Relaxed surfaces of SiTe4Na4 (P-43m)

Miller indices refer to the conventional cell with roughly a = 6.4 Å. A slab's termination, or an adsorbate's site, needn't be the most stable one. Unless it was free, the lattice is the bulk crystal's, which may come from another functional.

A (100) slab (8 Na, 2 Si and 8 Te atoms), relaxed in r2SCAN:
18
Lattice="6.5136 0 0 0 6.5136 0 0 0 24.8847" pbc="T T F"
Te 5.128 1.385 7.586
Na 1.896 1.896 7.609
Na 4.618 4.618 7.609
Te 1.385 5.128 7.586
Si 0 0 9.168
Te 1.451 1.451 10.682
Te 5.062 5.062 10.682
Na 4.724 1.79 10.891
Na 1.79 4.724 10.891
Na 1.79 1.79 13.994
Na 4.724 4.724 13.994
Te 5.062 1.451 14.202
Te 1.451 5.062 14.202
Si 0 0 15.717
Te 1.385 1.385 17.299
Na 4.618 1.896 17.275
Na 1.896 4.618 17.275
Te 5.128 5.128 17.299

A (210) slab (16 Na, 4 Si and 16 Te atoms), relaxed in r2SCAN with the first 18 atoms held:
36
Lattice="6.5136 0 0 0 14.5648 0 0 0 28.3231" pbc="T T F"
Te 1.462 10.998 11.753
Na 1.776 3.444 11.911
Te 5.052 3.865 12.051
Na 4.738 10.858 12.174
Si 0 5.826 12.705
Na 4.738 0.794 13.236
Te 5.052 7.787 13.359
Na 1.776 8.208 13.499
Te 1.462 0.654 13.657
Te 1.462 5.172 14.666
Na 1.776 12.183 14.824
Te 5.052 12.604 14.964
Na 4.738 5.032 15.087
Si 0 0 15.618
Na 4.738 9.533 16.149
Te 5.052 1.961 16.272
Na 1.776 2.382 16.412
Te 1.462 9.393 16.57
Na 4.324 12.354 7.649
Te 1.217 12.275 7.737
Te 5.07 9.642 9.075
Na 1.833 9.263 9.179
Si 6.456 11.641 9.781
Te 5.135 13.717 10.386
Na 4.527 6.712 10.474
Te 1.318 6.338 10.62
Na 1.937 13.834 10.673
Na 1.937 6.557 17.65
Te 1.318 14.052 17.703
Na 4.527 13.679 17.849
Te 5.135 6.674 17.937
Si 6.456 8.75 18.542
Na 1.833 11.128 19.144
Te 5.07 10.749 19.249
Te 1.217 8.116 20.586
Na 4.324 8.037 20.674

A (310) slab (20 Na, 5 Si and 20 Te atoms), relaxed in r2SCAN with the first 23 atoms held:
45
Lattice="6.5136 0 0 0 20.5978 0 0 0 27.5509" pbc="T T F"
Na 4.738 5.243 11.53
Te 1.462 15.554 11.505
Si 0 10.299 11.716
Te 1.462 5.044 11.927
Na 4.738 15.355 11.902
Te 5.052 12.148 12.64
Na 1.776 1.874 12.653
Na 1.776 12.545 12.839
Te 5.052 2.271 12.851
Te 1.462 9.374 13.564
Na 4.738 19.661 13.589
Si 0 4.12 13.775
Na 4.738 9.176 13.962
Te 1.462 19.462 13.986
Te 5.052 5.968 14.7
Na 1.776 16.292 14.712
Na 1.776 6.365 14.898
Te 5.052 16.689 14.911
Te 1.462 3.195 15.624
Na 4.738 13.482 15.649
Si 0 18.538 15.835
Na 4.738 2.997 16.021
Te 1.462 13.283 16.046
Na 4.327 17.491 7.635
Te 1.22 17.396 7.714
Na 1.827 14.191 8.72
Te 5.067 14.605 8.659
Na 4.582 11.524 9.609
Si 6.46 16.476 9.646
Te 1.374 11.124 9.772
Te 5.138 18.444 10.541
Te 5.137 8.468 10.662
Na 1.923 8.037 10.78
Na 1.941 18.516 10.837
Na 1.941 10.321 16.714
Na 1.923 0.202 16.771
Te 5.137 20.369 16.889
Te 5.138 10.393 17.01
Te 1.374 17.713 17.779
Si 6.46 12.361 17.904
Na 4.582 17.313 17.942
Na 1.827 14.646 18.831
Te 5.067 14.232 18.892
Te 1.22 11.441 19.837
Na 4.327 11.346 19.915

A (110) slab (12 Na, 3 Si and 12 Te atoms), relaxed in r2SCAN:
27
Lattice="6.5136 0 0 0 9.2116 0 0 0 29.0536" pbc="T T F"
Na 4.387 0 7.659
Te 1.277 0 7.814
Te 5.139 2.14 9.849
Te 5.139 7.072 9.849
Si 6.491 0 9.942
Na 1.942 2.363 10.107
Na 1.942 6.849 10.107
Na 4.777 4.606 11.977
Te 1.443 0 12.057
Na 4.715 0 12.399
Te 1.477 4.606 12.462
Na 1.797 2.114 14.527
Te 5.065 2.535 14.527
Si 6.512 4.606 14.527
Te 5.065 6.677 14.527
Na 1.797 7.098 14.527
Te 1.477 4.606 16.591
Na 4.715 0 16.655
Te 1.443 0 16.996
Na 4.777 4.606 17.077
Na 1.942 2.363 18.947
Na 1.942 6.849 18.947
Si 6.491 0 19.112
Te 5.139 2.14 19.205
Te 5.139 7.072 19.205
Te 1.277 0 21.239
Na 4.387 0 21.394
